Relaxed structures from a DFT study of an adatom of F on free-standing monolayer GeS (puckered)

They can include metastable forms and reference structures, such as a clean host or a free molecule. Learned potentials proposed many of the starting structures, and made any amorphous part.

A slab (FGe50S50, charge -1), relaxed in r2SCAN+rVV10:
101
Lattice="17.6653 0 0 0 23.0312 0 0 0 19" pbc="T T F"
Ge 0.049 4.472 7.027
Ge 3.483 4.472 7.026
Ge 7.013 4.488 7.108
Ge 10.599 4.533 7.105
Ge 14.185 4.488 7.109
Ge 0.007 9.149 7.074
Ge 3.526 9.149 7.074
Ge 10.599 9.142 7.082
Ge 7.053 9.155 7.085
Ge 14.145 9.155 7.085
Ge 0.003 13.797 7.095
Ge 3.529 13.797 7.095
Ge 7.061 13.787 7.089
Ge 10.599 13.785 7.087
Ge 14.137 13.787 7.09
Ge -0.001 18.44 7.15
Ge 3.533 18.441 7.15
Ge 7.068 18.401 7.111
Ge 10.599 18.381 7.103
Ge 14.13 18.401 7.111
Ge 7.069 22.986 7.145
Ge 10.599 22.973 7.134
Ge 14.129 22.986 7.146
Ge 0.02 0.027 7.24
Ge 3.513 0.029 7.241
S 1.766 2.94 7.3
S 5.276 2.873 7.429
S 8.832 2.931 7.419
S 12.366 2.931 7.419
S 15.922 2.873 7.43
S 8.824 7.547 7.384
S 12.374 7.547 7.385
S 1.766 7.551 7.369
S 5.296 7.56 7.387
S 15.902 7.56 7.388
S 1.766 12.189 7.385
S 5.293 12.185 7.382
S 8.83 12.179 7.38
S 12.368 12.179 7.38
S 15.905 12.185 7.383
S 1.766 16.823 7.423
S 5.291 16.803 7.406
S 8.831 16.771 7.383
S 12.367 16.771 7.384
S 15.907 16.803 7.406
S 5.303 21.394 7.434
S 8.839 21.364 7.429
S 12.359 21.365 7.429
S 15.894 21.393 7.435
S 1.766 21.408 7.464
S 7.087 0.639 9.444
S 10.599 0.639 9.429
S 14.112 0.639 9.445
S 0.008 5.229 9.367
S 3.525 5.228 9.366
S 7.049 5.237 9.393
S 14.149 5.238 9.393
S 10.599 5.255 9.395
S 0.004 9.871 9.378
S 3.529 9.871 9.377
S 7.063 9.872 9.381
S 10.599 9.863 9.375
S 14.134 9.872 9.382
S 0.002 14.489 9.395
S 3.531 14.49 9.394
S 7.062 14.479 9.387
S 10.599 14.473 9.384
S 14.136 14.479 9.387
S 10.599 19.042 9.407
S 3.541 19.105 9.448
S 7.077 19.059 9.407
S 14.121 19.058 9.407
S 17.657 19.105 9.448
S 3.593 0.53 9.56
S 17.604 0.529 9.559
Ge 5.271 2.219 9.745
Ge 8.834 2.249 9.722
Ge 12.363 2.249 9.722
Ge 15.928 2.219 9.746
Ge 1.766 6.81 9.683
Ge 5.257 6.826 9.691
Ge 8.81 6.843 9.683
Ge 12.387 6.843 9.683
Ge 15.941 6.826 9.691
Ge 1.766 11.472 9.683
Ge 5.291 11.471 9.68
Ge 8.832 11.471 9.676
Ge 12.366 11.471 9.676
Ge 15.907 11.471 9.68
Ge 1.766 16.099 9.707
Ge 5.3 16.094 9.696
Ge 8.832 16.084 9.681
Ge 12.365 16.084 9.681
Ge 15.898 16.094 9.696
Ge 5.323 20.706 9.73
Ge 8.84 20.658 9.717
Ge 12.358 20.658 9.717
Ge 15.875 20.706 9.731
Ge 1.766 20.73 9.757
Ge 1.766 1.953 10.44
F 1.766 1.025 11.974

A slab (FGe50S50, charge -1), relaxed in r2SCAN+rVV10:
101
Lattice="17.6653 0 0 0 23.0312 0 0 0 19" pbc="T T F"
Ge 0.001 21.782 7.496
F 0.002 0.508 7.725
Ge 0 4.482 8.83
Ge 3.48 4.517 8.841
Ge 7.038 4.529 8.846
Ge 10.628 4.529 8.846
Ge 14.187 4.517 8.842
Ge 0 9.159 8.849
Ge 0 13.782 8.817
Ge 3.535 13.779 8.824
Ge 7.066 13.775 8.839
Ge 10.6 13.775 8.839
Ge 14.131 13.779 8.824
Ge 0.001 18.401 8.794
Ge 3.559 18.412 8.795
Ge 7.071 18.358 8.79
Ge 10.595 18.357 8.789
Ge 14.106 18.412 8.794
Ge 3.459 22.978 8.762
Ge 7.063 22.985 8.786
Ge 10.603 22.986 8.786
Ge 14.207 22.979 8.762
Ge 3.525 9.158 8.852
Ge 7.067 9.155 8.856
Ge 10.6 9.155 8.856
Ge 14.141 9.158 8.852
S 1.847 21.223 8.985
S 15.82 21.223 8.984
S 5.275 2.923 9.131
S 8.833 2.944 9.128
S 12.391 2.923 9.132
S 1.766 12.177 9.133
S 5.298 12.169 9.138
S 8.833 12.166 9.138
S 12.368 12.169 9.138
S 15.901 12.177 9.133
S 8.833 16.744 9.103
S 1.775 16.797 9.066
S 5.31 16.756 9.111
S 12.356 16.756 9.111
S 15.891 16.798 9.065
S 5.303 21.39 9.054
S 8.833 21.372 9.067
S 12.364 21.39 9.054
S 1.764 2.916 9.16
S 15.903 2.916 9.161
S 8.833 7.548 9.16
S 1.763 7.561 9.156
S 5.298 7.561 9.154
S 12.368 7.561 9.154
S 15.903 7.561 9.156
S 3.493 0.55 11.08
S 7.064 0.617 11.094
S 10.602 0.617 11.095
S 14.173 0.55 11.08
S 3.53 5.249 11.148
S 7.055 5.227 11.146
S 10.611 5.227 11.146
S 14.136 5.249 11.149
S 0 9.881 11.148
S 3.528 9.877 11.149
S 14.138 9.877 11.15
S 0 14.516 11.099
S 3.527 14.5 11.112
S 7.067 14.469 11.134
S 10.599 14.469 11.134
S 14.14 14.5 11.111
S 0 19.073 11.08
S 3.542 19.084 11.094
S 7.07 19.077 11.071
S 10.597 19.076 11.071
S 14.124 19.085 11.093
S 0.001 0.627 11.197
S 0 5.236 11.152
S 7.066 9.873 11.15
S 10.601 9.873 11.15
Ge 1.736 20.73 11.31
Ge 15.93 20.731 11.309
Ge 5.235 2.165 11.409
Ge 8.833 2.219 11.415
Ge 12.432 2.165 11.41
Ge 1.764 11.487 11.435
Ge 5.297 11.479 11.438
Ge 8.833 11.481 11.438
Ge 12.369 11.48 11.438
Ge 15.902 11.487 11.435
Ge 1.77 16.13 11.369
Ge 5.305 16.1 11.406
Ge 8.833 16.083 11.408
Ge 12.361 16.1 11.405
Ge 15.896 16.13 11.368
Ge 5.301 20.702 11.352
Ge 8.833 20.684 11.362
Ge 12.365 20.702 11.351
Ge 1.7 2.154 11.503
Ge 15.967 2.153 11.504
Ge 1.755 6.832 11.46
Ge 5.286 6.841 11.45
Ge 8.833 6.819 11.451
Ge 12.38 6.841 11.45
Ge 15.911 6.832 11.46

A slab (FGe50S50, charge -1), relaxed in HSE06:
101
Lattice="17.7165 0 0 0 23.2662 0 0 0 19" pbc="T T F"
Ge 0.048 4.487 7.001
Ge 3.495 4.487 7.001
Ge 0.005 9.23 7.031
Ge 3.539 9.23 7.031
Ge 7.077 9.231 7.042
Ge 10.63 9.213 7.039
Ge 14.183 9.231 7.041
Ge 7.083 13.92 7.045
Ge 10.63 13.917 7.042
Ge 14.176 13.92 7.045
Ge 7.024 4.495 7.084
Ge 10.63 4.547 7.078
Ge 14.235 4.495 7.084
Ge 0.003 13.929 7.051
Ge 3.541 13.929 7.051
Ge -0.001 18.621 7.12
Ge 3.545 18.621 7.12
Ge 7.09 18.578 7.078
Ge 10.63 18.557 7.068
Ge 14.17 18.578 7.078
Ge 7.09 23.203 7.13
Ge 10.63 23.19 7.116
Ge 14.169 23.203 7.13
Ge 0.019 0.007 7.242
Ge 3.524 0.008 7.242
S 1.772 2.971 7.312
S 1.772 7.637 7.336
S 8.85 7.621 7.349
S 12.41 7.621 7.349
S 1.772 12.322 7.342
S 5.31 12.318 7.339
S 8.856 12.311 7.335
S 12.403 12.311 7.334
S 15.95 12.317 7.338
S 8.857 16.946 7.342
S 12.403 16.946 7.342
S 5.285 2.882 7.425
S 8.856 2.947 7.402
S 12.404 2.947 7.402
S 15.975 2.881 7.424
S 5.313 7.642 7.352
S 15.947 7.642 7.352
S 1.772 17.003 7.388
S 5.306 16.981 7.368
S 15.953 16.981 7.367
S 1.772 21.62 7.449
S 5.32 21.609 7.414
S 8.865 21.581 7.408
S 12.395 21.581 7.408
S 15.939 21.609 7.414
S 0.006 5.298 9.323
S 3.537 5.298 9.324
S 0.003 9.982 9.323
S 3.54 9.982 9.324
S 7.086 9.981 9.327
S 10.63 9.97 9.32
S 14.174 9.981 9.326
S 0.001 14.642 9.343
S 3.542 14.642 9.343
S 7.084 14.631 9.336
S 10.63 14.625 9.333
S 14.176 14.631 9.336
S 7.11 0.634 9.425
S 10.63 0.638 9.406
S 14.15 0.634 9.425
S 7.067 5.291 9.352
S 10.63 5.305 9.354
S 14.193 5.292 9.352
S 7.1 19.246 9.371
S 10.63 19.229 9.368
S 14.16 19.246 9.37
S 3.554 19.293 9.415
S 17.705 19.293 9.415
S 3.615 0.5 9.564
S 17.644 0.5 9.563
Ge 1.772 6.876 9.642
Ge 5.276 6.888 9.649
Ge 8.836 6.893 9.64
Ge 12.424 6.893 9.64
Ge 15.984 6.888 9.649
Ge 1.772 11.581 9.631
Ge 5.309 11.58 9.628
Ge 8.859 11.578 9.623
Ge 12.401 11.578 9.622
Ge 15.951 11.58 9.627
Ge 5.317 16.245 9.648
Ge 8.859 16.236 9.632
Ge 12.401 16.236 9.631
Ge 15.943 16.245 9.648
Ge 5.287 2.206 9.735
Ge 8.861 2.248 9.699
Ge 12.399 2.248 9.699
Ge 15.973 2.206 9.734
Ge 1.772 16.25 9.661
Ge 8.867 20.843 9.686
Ge 12.393 20.843 9.686
Ge 1.772 20.914 9.731
Ge 5.341 20.895 9.7
Ge 15.918 20.895 9.7
Ge 1.771 1.911 10.46
F 1.771 0.991 11.999

A slab (FGe50S50, charge -1), relaxed in HSE06:
101
Lattice="17.7165 0 0 0 23.2662 0 0 0 19" pbc="T T F"
F 0.001 0.266 7.448
Ge 0 21.76 7.454
Ge 3.471 23.18 8.796
Ge 7.085 23.198 8.836
Ge 10.632 23.198 8.836
Ge 14.246 23.18 8.796
Ge 0 4.521 8.873
Ge 3.492 4.549 8.88
Ge 14.225 4.549 8.88
Ge 7.058 4.553 8.887
Ge 10.658 4.553 8.887
Ge 0 9.25 8.884
Ge 3.537 9.249 8.888
Ge 7.088 9.246 8.894
Ge 10.629 9.246 8.894
Ge 14.18 9.249 8.888
Ge 0 13.924 8.861
Ge 3.546 13.922 8.872
Ge 7.087 13.919 8.892
Ge 10.629 13.919 8.892
Ge 14.171 13.922 8.871
Ge 7.094 18.531 8.851
Ge 10.622 18.531 8.851
Ge 0 18.586 8.865
Ge 3.577 18.599 8.855
Ge 14.14 18.599 8.854
S 1.869 21.401 8.999
S 15.849 21.401 9
S 1.782 16.985 9.114
S 15.935 16.985 9.114
S 5.323 21.6 9.106
S 8.858 21.586 9.122
S 12.394 21.6 9.106
S 1.768 2.959 9.218
S 5.288 2.952 9.18
S 8.858 2.97 9.178
S 12.429 2.952 9.18
S 15.948 2.959 9.218
S 8.858 7.639 9.2
S 1.769 7.654 9.194
S 5.315 7.652 9.192
S 12.402 7.652 9.192
S 15.948 7.654 9.194
S 1.771 12.319 9.175
S 5.312 12.311 9.182
S 8.858 12.307 9.182
S 12.404 12.311 9.182
S 15.946 12.319 9.175
S 5.328 16.931 9.17
S 8.858 16.916 9.168
S 12.389 16.932 9.17
S 3.494 0.546 11.109
S 14.222 0.547 11.109
S 7.083 0.62 11.135
S 10.634 0.621 11.135
S 0 14.678 11.136
S 0 19.27 11.139
S 3.557 19.279 11.149
S 7.092 19.274 11.125
S 10.625 19.274 11.124
S 14.16 19.279 11.149
S 0 0.66 11.24
S 0 5.31 11.18
S 3.542 5.319 11.175
S 7.076 5.29 11.174
S 10.641 5.29 11.174
S 14.175 5.319 11.174
S 0 9.995 11.174
S 3.539 9.991 11.177
S 7.085 9.988 11.18
S 10.631 9.988 11.18
S 14.178 9.991 11.177
S 7.087 14.619 11.184
S 10.63 14.619 11.183
S 3.534 14.658 11.154
S 14.182 14.658 11.153
Ge 1.748 20.928 11.328
Ge 15.969 20.928 11.329
Ge 5.24 2.16 11.448
Ge 12.477 2.16 11.447
Ge 1.775 16.29 11.41
Ge 15.942 16.29 11.409
Ge 5.32 20.902 11.4
Ge 8.859 20.883 11.412
Ge 12.397 20.902 11.4
Ge 8.858 2.222 11.457
Ge 1.763 6.902 11.49
Ge 5.305 6.905 11.48
Ge 8.858 6.88 11.481
Ge 12.412 6.905 11.48
Ge 15.954 6.902 11.49
Ge 1.769 11.599 11.468
Ge 5.312 11.592 11.472
Ge 8.858 11.594 11.472
Ge 12.405 11.592 11.472
Ge 15.948 11.599 11.467
Ge 8.859 16.231 11.463
Ge 5.322 16.253 11.455
Ge 12.395 16.253 11.455
Ge 1.714 2.168 11.552
Ge 16.003 2.169 11.552

A slab (FGe50S50, charge -2, net moment 1 μB), relaxed in r2SCAN+rVV10:
101
Lattice="17.6653 0 0 0 23.0312 0 0 0 19" pbc="T T F"
Ge 0.043 4.463 7.008
Ge 3.489 4.464 7.006
Ge 10.599 9.14 7.032
Ge 0.002 9.15 7.028
Ge 3.53 9.15 7.027
Ge 7.062 9.156 7.038
Ge 14.136 9.156 7.039
Ge -0.001 13.793 7.048
Ge 3.533 13.793 7.048
Ge 7.069 13.784 7.041
Ge 10.599 13.78 7.034
Ge 14.128 13.785 7.042
Ge 7.021 4.478 7.089
Ge 10.6 4.522 7.084
Ge 14.178 4.477 7.091
Ge 3.537 18.426 7.129
Ge 7.076 18.389 7.091
Ge 10.599 18.37 7.078
Ge 14.122 18.39 7.093
Ge 17.661 18.427 7.13
Ge 7.077 22.973 7.145
Ge 10.6 22.96 7.134
Ge 14.121 22.974 7.149
Ge 3.517 0.018 7.248
Ge 0.016 0.019 7.253
S 1.766 2.937 7.292
S 1.766 7.555 7.333
S 1.766 12.189 7.34
S 5.298 12.186 7.339
S 8.833 12.179 7.338
S 12.365 12.179 7.339
S 15.9 12.187 7.34
S 5.279 2.872 7.43
S 8.835 2.925 7.418
S 12.364 2.925 7.42
S 15.92 2.871 7.435
S 8.827 7.549 7.352
S 12.372 7.549 7.353
S 5.301 7.565 7.352
S 15.897 7.565 7.353
S 1.766 16.816 7.4
S 5.295 16.798 7.385
S 8.834 16.766 7.365
S 12.365 16.766 7.366
S 15.903 16.799 7.387
S 5.307 21.391 7.443
S 8.842 21.358 7.437
S 12.357 21.359 7.439
S 15.891 21.391 7.447
S 1.766 21.405 7.471
S 0.007 5.243 9.338
S 3.526 5.243 9.336
S 0.002 9.877 9.332
S 3.531 9.876 9.331
S 7.067 9.876 9.34
S 10.599 9.869 9.335
S 14.131 9.877 9.342
S 10.599 0.639 9.441
S 7.052 5.251 9.371
S 10.599 5.266 9.375
S 14.146 5.251 9.373
S 0 14.477 9.36
S 3.533 14.477 9.359
S 7.065 14.465 9.356
S 10.599 14.463 9.354
S 14.132 14.465 9.358
S 7.08 19.042 9.403
S 10.599 19.028 9.405
S 14.118 19.041 9.406
S 3.543 19.088 9.438
S 17.655 19.087 9.44
S 7.089 0.639 9.451
S 14.109 0.639 9.455
S 3.594 0.532 9.57
S 17.606 0.532 9.575
Ge 1.767 6.824 9.65
Ge 1.767 11.473 9.644
Ge 5.297 11.472 9.645
Ge 8.835 11.471 9.65
Ge 15.901 11.472 9.647
Ge 8.837 2.245 9.732
Ge 12.36 2.245 9.735
Ge 5.263 6.839 9.661
Ge 15.936 6.839 9.663
Ge 8.814 6.855 9.663
Ge 12.383 6.855 9.664
Ge 12.362 11.471 9.65
Ge 1.767 16.077 9.689
Ge 5.306 16.071 9.682
Ge 8.835 16.062 9.676
Ge 12.363 16.062 9.677
Ge 15.892 16.071 9.684
Ge 8.843 20.632 9.735
Ge 12.355 20.632 9.737
Ge 5.329 20.678 9.739
Ge 15.869 20.677 9.743
Ge 5.279 2.216 9.752
Ge 15.921 2.215 9.757
Ge 1.767 20.702 9.76
Ge 1.769 1.964 10.429
F 1.777 1.067 11.994

A slab (FGe50S50, charge +1), relaxed in HSE06:
101
Lattice="17.7165 0 0 0 23.2662 0 0 0 19" pbc="T T F"
Ge 3.548 9.241 7.731
Ge 7.102 9.237 7.729
Ge 10.63 9.233 7.74
Ge 14.158 9.237 7.729
Ge 17.712 9.241 7.731
Ge 3.546 13.859 7.731
Ge 7.092 13.868 7.737
Ge 10.63 13.874 7.742
Ge 14.168 13.868 7.737
Ge 17.714 13.859 7.731
Ge 3.546 18.49 7.741
Ge 17.714 18.49 7.741
Ge 3.564 23.114 7.687
Ge 17.696 23.114 7.687
Ge 7.139 4.644 7.757
Ge 10.63 4.616 7.756
Ge 14.121 4.644 7.757
Ge 3.622 4.728 7.795
Ge 17.638 4.728 7.795
Ge 7.088 18.524 7.761
Ge 10.63 18.548 7.772
Ge 14.171 18.524 7.761
Ge 7.088 23.238 7.783
Ge 10.63 23.243 7.795
Ge 14.172 23.238 7.783
S 1.772 3.069 8.01
S 5.324 3.05 8.046
S 15.936 3.05 8.046
S 1.772 7.627 8.047
S 5.321 7.623 8.035
S 15.939 7.623 8.035
S 1.772 12.252 8.038
S 5.321 12.257 8.041
S 8.862 12.263 8.046
S 12.398 12.263 8.046
S 15.939 12.258 8.041
S 8.866 3 8.07
S 12.394 3 8.07
S 8.862 7.62 8.054
S 12.398 7.62 8.054
S 1.772 16.896 8.053
S 5.324 16.91 8.064
S 8.864 16.94 8.084
S 12.396 16.94 8.084
S 15.936 16.91 8.064
S 1.772 21.563 8.053
S 5.322 21.592 8.093
S 8.848 21.642 8.109
S 12.412 21.642 8.109
S 15.938 21.592 8.093
Ge 1.772 1.93 9.91
S 3.547 9.935 10.028
S 7.088 9.938 10.027
S 10.63 9.942 10.037
S 14.171 9.938 10.027
S 17.713 9.935 10.027
S -0.002 14.567 10.034
S 3.545 14.567 10.034
S 7.09 14.578 10.041
S 10.63 14.584 10.046
S 14.169 14.579 10.041
S 0.003 19.218 10.05
S 3.54 19.218 10.05
S 3.581 0.667 10.054
S 7.062 0.734 10.075
S 10.63 0.696 10.092
S 14.198 0.734 10.075
S 17.679 0.667 10.054
S 7.093 5.325 10.058
S 10.63 5.319 10.057
S 14.167 5.325 10.058
S 3.562 5.355 10.071
S 17.698 5.355 10.071
S 7.085 19.259 10.067
S 10.63 19.293 10.071
S 14.175 19.259 10.067
Ge 5.37 2.414 10.346
Ge 15.89 2.414 10.346
Ge 5.342 6.97 10.347
Ge 15.917 6.97 10.347
Ge 1.772 11.544 10.337
Ge 5.319 11.547 10.34
Ge 8.859 11.549 10.345
Ge 12.401 11.549 10.345
Ge 15.94 11.547 10.339
Ge 8.872 2.321 10.378
Ge 12.387 2.321 10.378
Ge 8.871 6.939 10.36
Ge 12.389 6.939 10.36
Ge 1.772 6.973 10.352
Ge 1.772 16.163 10.355
Ge 5.314 16.17 10.362
Ge 8.858 16.182 10.376
Ge 12.401 16.182 10.376
Ge 15.945 16.17 10.362
Ge 1.772 20.796 10.371
Ge 5.303 20.817 10.395
Ge 15.957 20.817 10.394
Ge 8.849 20.88 10.4
Ge 12.411 20.88 10.4
F 1.772 2.926 11.313

A slab (FGe50S50, net moment 1 μB), relaxed in HSE06:
101
Lattice="17.7165 0 0 0 23.2662 0 0 0 19" pbc="T T F"
Ge 10.625 13.871 7.047
Ge 14.178 13.874 7.05
Ge 7.089 18.525 7.042
Ge 10.629 18.515 7.022
Ge 14.172 18.535 7.031
Ge 10.644 4.608 7.135
Ge 14.212 4.559 7.135
Ge 17.669 4.705 7.126
Ge 0.004 9.203 7.115
Ge 3.536 9.188 7.129
Ge 7.077 9.199 7.116
Ge 10.633 9.225 7.109
Ge 14.171 9.247 7.118
Ge 0.005 13.88 7.064
Ge 3.54 13.879 7.07
Ge 7.08 13.87 7.058
Ge 0.002 18.567 7.081
Ge 3.545 18.561 7.088
Ge 7.078 23.175 7.079
Ge 10.623 23.211 7.079
Ge 14.179 23.22 7.084
S 1.767 3.164 7.232
Ge 7.09 4.654 7.196
Ge 0.031 23.236 7.195
Ge 3.537 23.214 7.198
S 8.859 16.907 7.328
S 12.403 16.912 7.325
S 8.84 3.023 7.44
S 12.404 2.987 7.425
S 16 2.977 7.449
S 8.859 7.613 7.443
S 12.407 7.63 7.43
S 1.773 12.269 7.386
S 5.307 12.264 7.381
S 8.852 12.261 7.366
S 12.402 12.27 7.364
S 15.952 12.268 7.37
S 5.309 16.93 7.355
S 15.952 16.94 7.351
S 1.771 16.951 7.374
S 1.782 21.59 7.425
S 5.318 21.576 7.387
S 8.858 21.59 7.367
S 12.397 21.61 7.36
S 15.951 21.613 7.368
S 5.285 3.02 7.489
Ge 3.515 4.486 7.461
S 1.775 7.571 7.476
S 5.305 7.58 7.475
S 15.933 7.64 7.453
S 7.087 14.603 9.343
S 10.63 14.599 9.334
S 14.175 14.605 9.336
S 7.104 19.223 9.335
S 10.633 19.234 9.316
S 14.162 19.25 9.317
S 7.098 0.64 9.383
S 10.623 0.647 9.381
S 14.166 0.646 9.387
S 10.642 5.312 9.436
S 14.177 5.299 9.429
S 0.003 9.963 9.393
S 3.539 9.955 9.398
S 7.083 9.958 9.392
S 10.631 9.973 9.39
S 14.168 9.987 9.402
S -0.002 14.614 9.35
S 3.542 14.613 9.356
S 3.556 19.251 9.387
S 17.704 19.269 9.376
S 3.613 0.507 9.527
S 17.655 0.507 9.518
S 7.096 5.33 9.496
S 17.7 5.329 9.466
S 3.534 5.356 9.595
Ge 5.319 16.219 9.649
Ge 8.861 16.213 9.628
Ge 12.4 16.214 9.624
Ge 15.94 16.223 9.643
Ge 12.396 20.847 9.641
Ge 8.86 2.246 9.719
Ge 12.404 2.242 9.712
Ge 15.982 2.202 9.745
Ge 8.894 6.933 9.75
Ge 12.42 6.914 9.728
Ge 1.769 11.575 9.683
Ge 5.312 11.572 9.678
Ge 8.857 11.579 9.668
Ge 12.396 11.598 9.671
Ge 15.948 11.587 9.674
Ge 1.77 16.224 9.661
Ge 5.34 20.845 9.683
Ge 8.864 20.828 9.652
Ge 1.775 20.864 9.716
Ge 15.925 20.879 9.663
Ge 5.294 2.147 9.814
Ge 15.92 6.922 9.758
Ge 1.698 6.959 9.789
Ge 5.356 6.97 9.786
Ge 1.761 1.868 10.489
F 1.762 0.899 11.978

A slab (FGe50S50, net moment 1 μB), relaxed in HSE06:
101
Lattice="17.7165 0 0 0 23.2662 0 0 0 19" pbc="T T F"
S 15.938 3.334 7.931
Ge 3.526 4.585 7.894
Ge 7.083 4.599 7.874
Ge 10.639 4.593 7.89
Ge 0.108 4.807 7.877
Ge 14.059 4.817 7.876
Ge 0.006 9.311 7.886
Ge 3.565 9.308 7.89
Ge 7.084 9.274 7.884
Ge 10.605 9.31 7.89
Ge 14.165 9.312 7.886
Ge 0 13.929 7.925
Ge 3.544 13.93 7.918
Ge 7.087 13.936 7.916
Ge 10.628 13.929 7.917
Ge 14.173 13.928 7.925
Ge 3.553 18.547 7.95
Ge 7.088 18.544 7.934
Ge 10.623 18.546 7.948
Ge 3.546 23.185 7.925
Ge 7.087 23.202 7.926
Ge 10.63 23.187 7.922
Ge 0.001 18.556 7.973
Ge 14.174 18.555 7.971
Ge 0.032 23.123 7.998
Ge 14.147 23.119 7.982
S 1.727 3.016 8.234
S 5.312 2.989 8.193
S 8.858 2.992 8.191
S 12.439 3.026 8.222
S 1.788 7.717 8.185
S 5.313 7.672 8.185
S 8.857 7.674 8.185
S 12.383 7.719 8.186
S 15.943 7.698 8.176
S 1.772 12.321 8.21
S 5.317 12.327 8.204
S 8.855 12.326 8.204
S 12.401 12.32 8.21
S 15.945 12.321 8.217
S 5.321 16.937 8.24
S 8.855 16.937 8.24
S 1.804 21.525 8.234
S 12.373 21.527 8.231
S 5.319 21.594 8.245
S 8.858 21.595 8.244
S 1.774 16.949 8.252
S 12.401 16.947 8.25
S 15.946 16.949 8.263
S 15.947 21.543 8.315
Ge 15.95 1.772 9.76
S 3.557 0.682 10.204
S 7.088 0.677 10.209
S 10.621 0.688 10.199
S 3.538 5.348 10.172
S 7.085 5.329 10.161
S 0.014 5.419 10.179
S 10.632 5.351 10.171
S 14.155 5.42 10.18
S 0.002 9.994 10.19
S 3.554 10.003 10.19
S 7.085 9.992 10.18
S 10.617 10.003 10.191
S 14.171 9.994 10.19
S 0.003 14.618 10.23
S 3.547 14.618 10.223
S 7.087 14.616 10.223
S 10.627 14.616 10.222
S 14.171 14.617 10.229
S 10.61 19.244 10.249
S 7.089 19.267 10.231
S 0.144 0.528 10.336
S 14.035 0.544 10.314
S 0.017 19.242 10.28
S 3.568 19.242 10.251
S 14.158 19.24 10.277
Ge 1.803 2.302 10.536
Ge 5.324 2.29 10.49
Ge 8.85 2.293 10.487
Ge 12.371 2.315 10.523
Ge 5.318 6.939 10.474
Ge 8.851 6.94 10.474
Ge 1.793 6.996 10.485
Ge 12.376 6.998 10.486
Ge 15.944 7.012 10.482
Ge 1.777 11.598 10.503
Ge 5.325 11.604 10.499
Ge 8.846 11.604 10.499
Ge 12.395 11.599 10.503
Ge 15.945 11.596 10.509
Ge 1.777 16.221 10.544
Ge 5.319 16.222 10.535
Ge 8.856 16.221 10.535
Ge 12.397 16.22 10.542
Ge 1.799 20.856 10.539
Ge 5.322 20.869 10.542
Ge 8.855 20.871 10.541
Ge 12.379 20.856 10.537
Ge 15.945 16.216 10.552
Ge 15.945 20.821 10.608
F 15.952 2.863 11.126

A slab (FGe50S50, charge -1), relaxed in HSE06:
101
Lattice="17.7165 0 0 0 23.2662 0 0 0 19" pbc="T T F"
Ge 0.047 4.502 6.993
Ge 3.496 4.502 6.993
Ge 10.63 9.237 7.027
Ge 0.005 9.254 7.017
Ge 3.539 9.254 7.017
Ge 7.077 9.254 7.028
Ge 14.183 9.254 7.028
Ge 7.083 13.948 7.045
Ge 10.63 13.945 7.042
Ge 14.177 13.948 7.045
Ge 7.024 4.512 7.079
Ge 14.235 4.512 7.078
Ge 10.63 4.564 7.072
Ge 0.003 13.957 7.051
Ge 3.541 13.957 7.051
Ge -0.001 18.645 7.132
Ge 3.544 18.645 7.133
Ge 7.09 18.606 7.093
Ge 10.63 18.586 7.083
Ge 14.17 18.606 7.093
Ge 7.09 23.224 7.14
Ge 10.63 23.21 7.127
Ge 14.17 23.224 7.14
Ge 0.02 0.031 7.256
Ge 3.523 0.032 7.256
S 1.772 2.985 7.3
S 8.85 7.644 7.336
S 12.41 7.645 7.336
S 1.772 7.66 7.32
S 5.313 7.665 7.337
S 15.947 7.665 7.337
S 1.772 12.349 7.335
S 5.31 12.345 7.333
S 8.856 12.338 7.329
S 12.403 12.338 7.329
S 15.95 12.345 7.333
S 5.285 2.899 7.426
S 15.975 2.899 7.426
S 8.856 2.965 7.403
S 12.404 2.965 7.403
S 1.772 17.028 7.399
S 5.307 17.007 7.378
S 8.857 16.974 7.353
S 12.403 16.974 7.353
S 15.953 17.007 7.378
S 5.32 21.631 7.427
S 8.865 21.602 7.423
S 12.395 21.602 7.423
S 15.94 21.631 7.427
S 1.772 21.644 7.463
S 0.007 5.323 9.311
S 3.536 5.322 9.311
S 7.066 5.318 9.343
S 10.63 5.331 9.345
S 14.193 5.318 9.343
S 0.003 10.003 9.31
S 3.54 10.003 9.31
S 7.085 10.002 9.314
S 10.63 9.991 9.308
S 14.174 10.002 9.314
S 10.63 14.647 9.336
S 0.001 14.662 9.346
S 3.542 14.662 9.346
S 7.084 14.652 9.338
S 14.176 14.652 9.338
S 7.11 0.661 9.434
S 10.63 0.665 9.415
S 14.15 0.661 9.434
S 3.554 19.317 9.429
S 7.099 19.27 9.387
S 10.63 19.252 9.385
S 14.161 19.27 9.387
S 17.706 19.317 9.428
S 3.616 0.529 9.577
S 17.644 0.529 9.577
Ge 1.772 6.901 9.628
Ge 5.275 6.913 9.635
Ge 8.836 6.92 9.628
Ge 12.424 6.92 9.628
Ge 15.985 6.913 9.635
Ge 1.772 11.601 9.622
Ge 5.308 11.6 9.619
Ge 8.859 11.598 9.615
Ge 12.401 11.598 9.615
Ge 15.951 11.6 9.619
Ge 8.858 16.256 9.64
Ge 12.401 16.256 9.64
Ge 5.288 2.235 9.74
Ge 15.971 2.235 9.74
Ge 8.861 2.275 9.703
Ge 12.399 2.275 9.703
Ge 1.772 16.268 9.67
Ge 5.316 16.264 9.657
Ge 15.943 16.264 9.657
Ge 1.772 20.936 9.745
Ge 5.341 20.92 9.713
Ge 8.867 20.868 9.701
Ge 12.393 20.868 9.701
Ge 15.919 20.92 9.713
Ge 1.772 1.948 10.458
F 1.772 1.045 12.007
